Relaxed structures: R-3c IrF3(10-14) on Fm-3m HfO2(110)

1 cell of IrF3(10-14) on 2 of HfO2(110), with [1-210] along [001]; the film is strained by +3.1% and −1.6% in the plane and −1.7% along its normal. The learned potential PET-MAD placed the film on the substrate, for up to three pairs of terminations. DFT then relaxed up to 6 Å on each side of the interface, with the rest of the substrate held and the rest of the film rigid, and the same atoms of each slab alone.

The interface (42 F, 22 Hf, 14 Ir and 44 O atoms), relaxed in r2SCAN+rVV10:
122
Lattice="0 5.0379 0 -7.1247 0 0 0 0 50.4" pbc="T T F"
O -5.343 1.212 6.632
O -1.781 1.212 6.632
O -5.343 3.824 6.629
O -1.781 3.824 6.629
Hf -7.124 5.034 6.887
Hf -3.561 5.034 6.887
Hf -5.342 2.517 8.284
Hf -1.779 2.517 8.284
O -7.124 1.262 8.456
O -3.561 1.262 8.456
O -7.123 3.763 8.455
O -3.56 3.763 8.455
O -5.343 1.262 10.236
O -1.78 1.262 10.236
O -5.343 3.783 10.236
O -1.781 3.783 10.236
Hf -3.563 0 10.308
Hf -0.001 0 10.308
O -3.562 1.26 12.022
O 0 1.26 12.022
Hf -5.343 2.519 12.022
Hf -1.781 2.519 12.022
O -3.562 3.779 12.022
O 0 3.779 12.022
Hf -3.562 0 13.803
Hf 0 0 13.803
O -5.343 1.26 13.803
O -1.781 1.26 13.803
O -5.343 3.779 13.803
O -1.781 3.779 13.803
O -3.562 1.26 15.584
O 0 1.26 15.584
Hf -5.343 2.519 15.584
Hf -1.781 2.519 15.584
O -3.562 3.779 15.584
O 0 3.779 15.584
Hf -3.562 0 17.365
Hf 0 0 17.365
O -5.343 1.26 17.365
O -1.781 1.26 17.365
O -5.343 3.779 17.365
O -1.781 3.779 17.365
O -3.562 1.26 19.146
O 0 1.26 19.146
Hf -5.343 2.519 19.146
Hf -1.781 2.519 19.146
O -3.562 3.779 19.146
O 0 3.779 19.146
O -1.741 3.873 20.797
Hf -3.584 0.018 20.931
Hf -0.054 0.003 20.912
O -5.266 1.365 20.859
O -1.865 1.327 21.068
O -5.425 3.872 21.076
O -6.933 1.208 22.646
O -3.376 3.729 22.62
Hf -5.383 2.564 22.76
O -3.815 1.205 22.896
Hf -1.824 2.409 22.863
O -0.25 3.724 22.88
O -1.723 0.875 24.197
O -5.288 4.037 24.187
Hf -7.038 0.066 24.437
Hf -3.513 4.881 24.442
O -5.75 1.556 24.923
O -2.243 3.347 24.913
F -3.332 0.819 26.198
F -6.912 4.077 26.174
F -0.713 1.517 26.732
F -4.277 3.397 26.747
Ir -6.035 2.393 26.776
Ir -2.476 2.52 26.779
F -5.317 0.698 27.584
F -1.757 4.216 27.585
F -2.848 1.681 28.603
F -6.424 3.242 28.596
F -0.387 0.847 29.384
F -3.949 4.069 29.389
Ir -5.737 4.957 29.394
Ir -2.174 4.996 29.395
F -5.016 1.609 30.226
F -1.453 3.307 30.226
F -2.581 0.776 31.177
F -6.143 4.14 31.176
F -0.073 1.557 32.007
Ir -5.417 2.46 32.007
Ir -1.854 2.459 32.008
F -3.635 3.364 32.01
F -4.691 0.781 32.84
F -1.12 4.136 32.84
F -2.266 1.621 33.783
F -5.829 3.295 33.784
F -6.882 0.845 34.617
F -3.321 4.075 34.614
Ir -5.102 4.978 34.615
Ir -1.54 4.979 34.614
F -4.367 1.617 35.447
F -0.814 3.3 35.447
F -1.952 0.776 36.391
F -5.514 4.14 36.39
F -6.568 1.557 37.221
Ir -4.787 2.46 37.221
Ir -1.225 2.459 37.222
F -3.005 3.364 37.225
F -4.062 0.781 38.054
F -0.49 4.136 38.054
F -1.606 1.605 39.003
F -5.169 3.314 39.001
F -6.234 0.85 39.872
F -2.671 4.072 39.875
Ir -4.451 4.988 39.859
Ir -0.887 4.97 39.857
F -3.734 1.648 40.72
F -0.171 3.27 40.716
F -1.266 0.816 41.609
F -4.83 4.111 41.614
Ir -3.976 2.463 42.519
Ir -0.413 2.46 42.517
F -5.767 1.529 42.614
F -2.206 3.394 42.607
F -3.196 1.195 43.705
F -6.771 3.728 43.715

The strained slab of R-3c IrF3(10-14) alone (42 F and 14 Ir atoms), relaxed in r2SCAN+rVV10:
56
Lattice="0 5.0379 0 -7.1247 0 0 0 0 32" pbc="T T F"
F -3.303 1.121 6.974
F -6.86 3.798 6.956
F -0.787 1.548 8.09
Ir -2.582 2.445 8.138
Ir -6.145 2.487 8.137
F -4.349 3.385 8.088
F -5.282 0.837 9.045
F -1.718 4.096 9.043
F -2.779 1.691 9.955
F -6.339 3.236 9.957
F -0.32 0.852 10.767
F -3.882 4.077 10.766
Ir -5.668 4.97 10.769
Ir -2.105 4.997 10.768
F -4.947 1.599 11.626
F -1.385 3.329 11.626
F -2.506 0.781 12.569
F -6.068 4.144 12.568
F -7.123 1.561 13.399
Ir -5.342 2.465 13.399
Ir -1.779 2.463 13.4
F -3.56 3.369 13.402
F -4.616 0.786 14.232
F -1.044 4.141 14.232
F -2.191 1.625 15.175
F -5.753 3.3 15.176
F -6.807 0.85 16.009
F -3.245 4.08 16.006
Ir -5.027 4.982 16.007
Ir -1.464 4.984 16.006
F -4.292 1.622 16.839
F -0.739 3.304 16.839
F -1.876 0.781 17.783
F -5.438 4.144 17.783
F -6.493 1.561 18.613
Ir -4.712 2.465 18.613
Ir -1.149 2.463 18.614
F -2.93 3.369 18.617
F -3.986 0.786 19.447
F -0.415 4.141 19.446
F -1.53 1.61 20.395
F -5.094 3.319 20.393
Ir -0.811 4.975 21.249
F -6.159 0.855 21.264
F -2.596 4.077 21.267
Ir -4.376 4.993 21.251
F -3.658 1.653 22.112
F -0.095 3.275 22.108
F -1.191 0.82 23.002
F -4.754 4.115 23.006
Ir -3.9 2.468 23.911
Ir -0.338 2.465 23.909
F -5.692 1.534 24.006
F -2.131 3.399 24
F -3.12 1.2 25.098
F -6.695 3.732 25.107

The interface (42 F, 22 Hf, 14 Ir and 44 O atoms), relaxed in r2SCAN+rVV10:
122
Lattice="0 5.0379 0 -7.1247 0 0 0 0 51.2" pbc="T T F"
O -5.343 1.212 6.774
O -1.781 1.212 6.774
O -5.343 3.824 6.772
O -1.781 3.824 6.772
Hf -7.124 5.034 7.029
Hf -3.561 5.034 7.029
Hf -5.342 2.517 8.427
Hf -1.779 2.517 8.427
O -7.124 1.262 8.599
O -3.561 1.262 8.599
O -7.123 3.763 8.598
O -3.56 3.763 8.598
O -5.343 1.262 10.379
O -1.78 1.262 10.379
O -5.343 3.783 10.378
O -1.781 3.783 10.378
Hf -3.563 0 10.45
Hf -0.001 0 10.45
O -3.562 1.26 12.164
O 0 1.26 12.164
Hf -5.343 2.519 12.164
Hf -1.781 2.519 12.164
O -3.562 3.779 12.164
O 0 3.779 12.164
Hf -3.562 0 13.945
Hf 0 0 13.945
O -5.343 1.26 13.945
O -1.781 1.26 13.945
O -5.343 3.779 13.945
O -1.781 3.779 13.945
O -3.562 1.26 15.726
O 0 1.26 15.726
Hf -5.343 2.519 15.726
Hf -1.781 2.519 15.726
O -3.562 3.779 15.726
O 0 3.779 15.726
Hf -3.562 0 17.508
Hf 0 0 17.508
O -5.343 1.26 17.508
O -1.781 1.26 17.508
O -5.343 3.779 17.508
O -1.781 3.779 17.508
O -3.562 1.26 19.289
O 0 1.26 19.289
Hf -5.343 2.519 19.289
Hf -1.781 2.519 19.289
O -3.562 3.779 19.289
O 0 3.779 19.289
O -1.757 3.988 20.891
Hf -0.035 0.029 21.046
O -5.283 1.374 20.992
Hf -3.561 5.011 21.104
O -1.834 1.394 21.232
O -5.412 3.876 21.189
O -3.42 3.579 22.735
Hf -5.368 2.513 22.802
O -6.793 0.95 22.909
O -0.248 3.47 22.948
O -3.88 1.078 23.105
Hf -1.907 2.278 23.081
O -1.731 0.706 24.27
O -5.322 3.858 24.393
Hf -0.069 4.711 24.564
Hf -3.513 4.777 24.761
O -2.022 3.326 25.09
F -6.095 1.414 25.286
O -3.476 0.993 26.145
F -6.905 4.15 26.482
F -4.366 3.397 26.929
Ir -2.562 2.489 26.969
F -0.815 1.524 27.086
Ir -6.147 2.403 27.108
F -5.389 0.729 27.883
F -1.795 4.176 27.899
F -2.987 1.669 28.782
F -6.45 3.246 28.884
F -4.017 4.097 29.633
F -0.456 0.871 29.675
Ir -5.803 4.982 29.675
Ir -2.247 5.026 29.653
F -5.09 1.626 30.512
F -1.534 3.35 30.511
F -2.671 0.807 31.451
F -6.233 4.17 31.451
F -0.163 1.587 32.282
Ir -5.507 2.491 32.282
Ir -1.944 2.489 32.282
F -3.724 3.394 32.285
F -4.781 0.811 33.115
F -1.209 4.166 33.114
F -2.356 1.651 34.058
F -5.918 3.326 34.059
F -6.972 0.875 34.892
F -3.41 4.106 34.889
Ir -5.191 5.008 34.889
Ir -1.629 5.01 34.889
F -4.457 1.647 35.722
F -0.904 3.33 35.722
F -2.041 0.807 36.666
F -5.603 4.17 36.665
F -6.658 1.587 37.496
Ir -4.877 2.491 37.496
Ir -1.314 2.489 37.497
F -3.095 3.394 37.499
F -4.151 0.811 38.329
F -0.58 4.166 38.329
F -1.691 1.64 39.283
F -5.289 3.33 39.272
F -6.318 0.875 40.123
F -2.759 4.085 40.132
Ir -4.542 5.002 40.118
Ir -0.972 4.991 40.131
F -3.762 1.585 41.007
F -0.225 3.353 41.026
F -5.025 4.157 41.861
F -1.302 0.679 41.976
Ir -0.725 2.431 42.736
F -6.04 1.536 42.811
Ir -4.277 2.484 42.774
F -2.503 3.377 42.81
F -3.412 1.062 43.695
F -4.841 3.326 44.373

The strained slab of R-3c IrF3(10-14) alone (42 F and 14 Ir atoms), relaxed in r2SCAN+rVV10:
56
Lattice="0 5.0379 0 -7.1247 0 0 0 0 32" pbc="T T F"
F -5.546 1.636 6.524
F -6.848 3.958 7.266
F -0.692 1.593 8.135
Ir -6.031 2.486 8.135
F -4.257 3.424 8.093
Ir -2.463 2.527 8.175
F -1.869 4.311 8.934
F -5.255 0.819 9.037
F -2.928 1.626 9.922
F -6.52 3.365 9.917
F -0.41 0.881 10.774
F -3.968 4.096 10.765
Ir -5.75 5.002 10.772
Ir -2.195 5.017 10.767
F -5.012 1.642 11.614
F -1.487 3.326 11.609
F -2.599 0.793 12.559
F -6.161 4.157 12.558
F -0.091 1.573 13.389
Ir -5.435 2.477 13.389
Ir -1.872 2.475 13.39
F -3.653 3.381 13.393
F -4.71 0.798 14.222
F -1.138 4.153 14.222
F -2.284 1.637 15.166
F -5.847 3.312 15.166
F -6.901 0.862 16
F -3.339 4.092 15.996
Ir -5.12 4.994 15.997
Ir -1.558 4.996 15.996
F -4.385 1.634 16.829
F -0.832 3.317 16.83
F -1.97 0.793 17.774
F -5.532 4.157 17.773
F -6.586 1.573 18.604
Ir -4.805 2.477 18.604
Ir -1.243 2.475 18.604
F -3.023 3.381 18.607
F -4.08 0.798 19.437
F -0.508 4.153 19.437
F -1.62 1.627 20.391
F -5.217 3.316 20.38
F -6.246 0.861 21.23
F -2.687 4.071 21.239
Ir -4.471 4.988 21.226
Ir -0.9 4.977 21.238
F -3.691 1.572 22.114
F -0.154 3.34 22.134
F -4.953 4.143 22.969
F -1.23 0.665 23.084
Ir -0.653 2.418 23.843
F -5.969 1.522 23.919
Ir -4.205 2.47 23.882
F -2.432 3.364 23.918
F -3.34 1.049 24.802
F -4.769 3.313 25.48

The interface (42 F, 22 Hf, 14 Ir and 44 O atoms), relaxed in r2SCAN+rVV10:
122
Lattice="0 5.0379 0 -7.1247 0 0 0 0 51.2" pbc="T T F"
O -5.343 1.212 6.596
O -1.781 1.212 6.596
O -5.343 3.824 6.594
O -1.781 3.824 6.594
Hf -7.124 5.034 6.851
Hf -3.561 5.034 6.851
Hf -5.342 2.517 8.249
Hf -1.779 2.517 8.249
O -7.124 1.262 8.421
O -3.561 1.262 8.421
O -7.123 3.763 8.42
O -3.56 3.763 8.42
O -5.343 1.262 10.201
O -1.78 1.262 10.201
O -5.343 3.783 10.2
O -1.781 3.783 10.2
Hf -3.563 0 10.273
Hf -0.001 0 10.273
O -3.562 1.26 11.986
O 0 1.26 11.986
Hf -5.343 2.519 11.986
Hf -1.781 2.519 11.986
O -3.562 3.779 11.986
O 0 3.779 11.986
Hf -3.562 0 13.768
Hf 0 0 13.768
O -5.343 1.26 13.768
O -1.781 1.26 13.768
O -5.343 3.779 13.768
O -1.781 3.779 13.768
O -3.562 1.26 15.549
O 0 1.26 15.549
Hf -5.343 2.519 15.549
Hf -1.781 2.519 15.549
O -3.562 3.779 15.549
O 0 3.779 15.549
Hf -3.562 0 17.33
Hf 0 0 17.33
O -5.343 1.26 17.33
O -1.781 1.26 17.33
O -5.343 3.779 17.33
O -1.781 3.779 17.33
O -3.562 1.26 19.111
O 0 1.26 19.111
Hf -5.343 2.519 19.111
Hf -1.781 2.519 19.111
O -3.562 3.779 19.111
O 0 3.779 19.111
O -1.8 1.01 20.641
O -5.385 3.694 20.804
Hf -0.034 0.012 20.913
Hf -3.505 5.022 20.891
O -5.285 1.155 20.99
O -1.734 3.618 21.119
Hf -5.319 2.513 22.549
O -0.2 1.41 22.555
O -3.287 1.481 22.755
O -3.871 3.996 22.8
O -6.822 3.937 22.937
Hf -1.683 2.775 23.049
O -5.395 1.362 24.174
O -1.822 4.423 24.247
Hf -3.655 0.203 24.449
Hf -7.019 0.265 24.522
O -1.091 1.924 24.926
O -5.103 4.25 25.413
F -3.534 1.893 25.618
F -0.353 4.575 26.345
F -6.408 1.914 26.798
Ir -1.092 2.781 26.825
Ir -4.666 2.934 26.896
F -2.858 3.836 26.902
F -1.789 1.185 27.882
F -4.264 1.238 27.969
F -5.479 3.89 28.5
F -0.909 3.585 28.597
Ir -1.157 0.237 29.642
F -6.516 1.212 29.571
Ir -4.712 0.339 29.668
F -2.959 4.412 29.744
F -3.945 1.973 30.563
F -0.233 3.946 30.771
F -1.48 1.196 31.494
F -5.043 4.559 31.493
F -6.097 1.976 32.324
Ir -4.316 2.88 32.324
Ir -0.754 2.878 32.325
F -2.534 3.783 32.328
F -3.591 1.2 33.157
F -0.019 4.555 33.157
F -1.165 2.04 34.101
F -4.728 3.715 34.101
Ir -4.001 0.359 34.932
Ir -0.439 0.36 34.931
F -5.782 1.264 34.935
F -2.22 4.495 34.931
F -3.267 2.036 35.764
F -6.838 3.719 35.765
F -0.851 1.196 36.709
F -4.413 4.559 36.708
F -5.468 1.976 37.539
Ir -3.687 2.88 37.539
Ir -0.124 2.878 37.539
F -1.904 3.783 37.542
F -2.961 1.2 38.372
F -6.514 4.555 38.371
F -0.515 2.036 39.32
F -4.077 3.721 39.319
Ir -6.901 0.359 40.161
Ir -3.339 0.36 40.164
F -5.12 1.27 40.173
F -1.556 4.488 40.179
F -2.628 1.997 41.087
F -6.184 3.767 41.093
F -0.191 1.148 41.96
F -3.746 4.605 41.965
F -5.014 1.929 42.911
Ir -6.828 2.849 42.862
Ir -3.265 2.899 42.864
F -1.452 3.818 42.921
F -0.262 2.116 44.525
F -3.805 3.584 44.549

The strained slab of R-3c IrF3(10-14) alone (42 F and 14 Ir atoms), relaxed in r2SCAN+rVV10:
56
Lattice="0 5.0379 0 -7.1247 0 0 0 0 32" pbc="T T F"
F -2.275 1.559 6.721
F -5.829 4.188 6.7
F -6.886 1.961 7.863
Ir -5.12 2.907 7.911
Ir -1.558 2.856 7.912
F -3.323 3.801 7.862
F -4.25 1.262 8.826
F -0.686 4.502 8.822
F -1.737 2.112 9.736
F -5.297 3.645 9.737
Ir -4.633 0.347 10.547
Ir -1.07 0.373 10.546
F -6.41 1.267 10.544
F -2.848 4.492 10.544
F -3.909 2.013 11.405
F -0.348 3.745 11.405
F -1.468 1.195 12.347
F -5.03 4.559 12.347
F -6.085 1.976 13.178
Ir -4.303 2.879 13.177
Ir -0.741 2.878 13.178
F -2.521 3.783 13.181
F -3.578 1.2 14.011
F -0.006 4.555 14.01
F -1.153 2.04 14.954
F -4.715 3.714 14.955
Ir -3.988 0.359 15.785
Ir -0.426 0.36 15.785
F -5.769 1.264 15.788
F -2.207 4.495 15.785
F -3.254 2.036 16.618
F -6.825 3.719 16.618
F -0.838 1.195 17.562
F -4.4 4.559 17.561
F -5.455 1.976 18.392
Ir -3.674 2.879 18.392
Ir -0.111 2.878 18.393
F -1.892 3.783 18.395
F -2.948 1.2 19.225
F -6.501 4.555 19.225
F -0.502 2.036 20.173
F -4.065 3.721 20.173
Ir -6.888 0.359 21.015
Ir -3.326 0.36 21.017
F -5.107 1.27 21.026
F -1.543 4.487 21.032
F -2.615 1.996 21.941
F -6.171 3.766 21.946
F -0.178 1.148 22.813
F -3.733 4.605 22.818
Ir -6.815 2.849 23.716
Ir -3.252 2.899 23.717
F -5.002 1.929 23.765
F -1.439 3.818 23.774
F -0.249 2.115 25.378
F -3.792 3.584 25.402
